Relaxed structures from a DFT study of a free-standing 1.19 nm thick (111) film of Ag (Fm-3m); 5 atomic layers

They can include metastable forms, forms that only their symmetry keeps from distorting, and reference structures, such as a clean host or a free molecule. Many lattices were held, and may come from another functional.

A film (5 Ag atoms), relaxed in r2SCAN:
5
Lattice="2.9027 0 0 1.4514 2.5138 0 0 0 24.5" pbc="T T F"
Ag 1.451 0.838 7.548
Ag 0 0 9.902
Ag 2.903 1.676 12.25
Ag 1.451 0.838 14.598
Ag 0 0 16.952
